Relaxed structures from a DFT study of SiHMe(OEt)2 adsorbed on bare Cu(111)

They can include metastable forms and reference structures, such as a clean host or a free molecule. Learned potentials proposed many of the starting structures, and made any amorphous part.

A slab (C5Cu108H14O2Si), relaxed in vdW-DF2 with the first 54 atoms held:
130
Lattice="13.7917 0 0 -6.8958 11.9439 0 0 0 31.629" pbc="T T F"
Cu 3.065 0 5.271
Cu 7.662 0 5.271
Cu 12.259 0 5.271
Cu 0.766 1.327 5.271
Cu 5.363 1.327 5.271
Cu 9.961 1.327 5.271
Cu -1.533 2.655 5.271
Cu 3.065 2.655 5.271
Cu 7.662 2.655 5.271
Cu 0.767 3.981 5.271
Cu 5.363 3.981 5.271
Cu 9.961 3.981 5.271
Cu -1.533 5.308 5.271
Cu 3.065 5.308 5.271
Cu 7.662 5.308 5.271
Cu -3.831 6.636 5.271
Cu 0.766 6.636 5.271
Cu 5.363 6.636 5.271
Cu -1.533 7.963 5.271
Cu 3.065 7.963 5.271
Cu 7.662 7.963 5.271
Cu -3.831 9.289 5.271
Cu 0.767 9.289 5.271
Cu 5.363 9.289 5.271
Cu -6.13 10.617 5.271
Cu -1.533 10.617 5.271
Cu 3.065 10.617 5.271
Cu 1.533 0 7.439
Cu 6.13 0 7.439
Cu 10.726 0 7.439
Cu -0.766 1.327 7.439
Cu 3.831 1.327 7.439
Cu 8.428 1.327 7.439
Cu 1.533 2.655 7.439
Cu 6.13 2.655 7.439
Cu 10.726 2.655 7.439
Cu -0.766 3.981 7.439
Cu 3.831 3.981 7.439
Cu 8.428 3.981 7.439
Cu -3.065 5.308 7.439
Cu 1.533 5.308 7.439
Cu 6.13 5.308 7.439
Cu -0.767 6.636 7.439
Cu 3.831 6.636 7.439
Cu 8.428 6.636 7.439
Cu -3.065 7.963 7.439
Cu 1.533 7.963 7.439
Cu 6.13 7.963 7.439
Cu -5.363 9.289 7.439
Cu -0.767 9.289 7.439
Cu 3.831 9.289 7.439
Cu -3.065 10.617 7.439
Cu 1.533 10.617 7.439
Cu 6.13 10.617 7.439
Cu 2.286 1.299 9.584
Cu 6.88 1.298 9.59
Cu 11.476 1.3 9.593
Cu -0.021 2.624 9.592
Cu 4.585 2.626 9.588
Cu 9.178 2.623 9.582
Cu 2.289 3.954 9.578
Cu 6.881 3.953 9.59
Cu 11.484 3.958 9.618
Cu -0.026 5.28 9.604
Cu 4.585 5.28 9.589
Cu 9.176 5.283 9.581
Cu -2.311 6.598 9.606
Cu 2.287 6.605 9.583
Cu 6.88 6.608 9.589
Cu -0.015 7.936 9.582
Cu 4.582 7.933 9.589
Cu 9.179 7.938 9.585
Cu -2.318 9.265 9.582
Cu 2.283 9.259 9.589
Cu 6.879 9.261 9.589
Cu -4.614 10.59 9.589
Cu -0.018 10.588 9.589
Cu 4.579 10.585 9.585
Cu -2.314 11.916 9.589
Cu 2.28 11.91 9.586
Cu 6.879 11.913 9.585
Cu 0.75 1.274 11.733
Cu 9.925 1.278 11.737
Cu 3.048 2.609 11.745
Cu 0.767 3.932 11.718
Cu 9.91 3.94 11.722
Cu 3.047 5.266 11.748
Cu 0.759 6.604 11.726
Cu 9.924 6.598 11.736
Cu -1.557 7.939 11.727
Cu -3.856 9.249 11.749
Cu 0.743 9.25 11.749
Cu -3.853 11.9 11.749
Cu 5.34 11.887 11.742
Cu 5.34 1.284 11.751
Cu 7.633 2.609 11.753
Cu 12.235 2.592 11.761
Cu 5.34 3.938 11.752
Cu -1.55 5.274 11.819
Cu 7.633 5.268 11.752
Cu 5.34 6.592 11.751
Cu 3.045 7.921 11.75
Cu 7.636 7.922 11.751
Cu 5.34 9.244 11.75
Cu -1.557 10.578 11.752
Cu 3.04 10.572 11.751
Cu 7.639 10.572 11.75
Cu 0.739 11.899 11.752
H 12.088 2.729 14.085
O -1.456 5.152 14.448
H -1.807 7.179 14.473
H 0.689 6.803 14.626
H 1.151 3.555 14.679
H 0.681 1.088 14.907
Si -1.619 3.675 15.232
C -1.381 6.439 15.156
H 2.379 1.444 15.257
C 0.059 6.799 15.519
C 1.353 1.597 15.604
C 1.042 3.091 15.668
H 9.765 3.885 15.761
H -2.016 6.401 16.047
H 0.088 7.799 15.96
O -0.311 3.316 16.181
H 0.475 6.09 16.237
C 10.659 3.619 16.33
H 1.721 3.605 16.352
H 1.244 1.141 16.59
H 10.521 2.613 16.733
H 10.747 4.307 17.174

The free adsorbate (C5H14O2Si), relaxed in rev-vdW-DF2:
22
C5H14O2Si
Si -0.302 1.077 -0.803
H 0.152 2.494 -0.728
C -1.395 0.719 -2.263
H -0.872 0.934 -3.205
H -2.305 1.336 -2.226
H -1.697 -0.339 -2.281
C 3.167 -0.865 -0.524
C 2.079 0.065 -0.028
O 0.995 0.062 -0.964
H 4.008 -0.882 0.184
H 3.541 -0.535 -1.503
H 2.78 -1.888 -0.629
H 1.713 -0.259 0.963
H 2.471 1.093 0.086
C -1.945 -0.415 2.493
C -1.67 -0.408 1.003
O -1.07 0.842 0.643
H -2.612 0.414 2.764
H -1.008 -0.302 3.057
H -2.421 -1.361 2.791
H -1 -1.243 0.73
H -2.611 -0.539 0.438

The free adsorbate (C5H14O2Si), relaxed in vdW-DF2:
22
C5H14O2Si
Si -0.312 1.091 -0.802
H 0.111 2.505 -0.712
C -1.393 0.734 -2.289
H -0.865 0.971 -3.216
H -2.308 1.329 -2.257
H -1.674 -0.321 -2.329
C 3.19 -0.885 -0.538
C 2.13 0.088 -0.033
O 1.012 0.095 -0.966
H 4.038 -0.909 0.15
H 3.55 -0.582 -1.523
H 2.777 -1.892 -0.616
H 1.771 -0.209 0.958
H 2.541 1.101 0.047
C -1.981 -0.42 2.525
C -1.695 -0.439 1.026
O -1.094 0.831 0.645
H -2.655 0.402 2.774
H -1.056 -0.29 3.089
H -2.448 -1.359 2.832
H -1.016 -1.261 0.774
H -2.622 -0.579 0.459
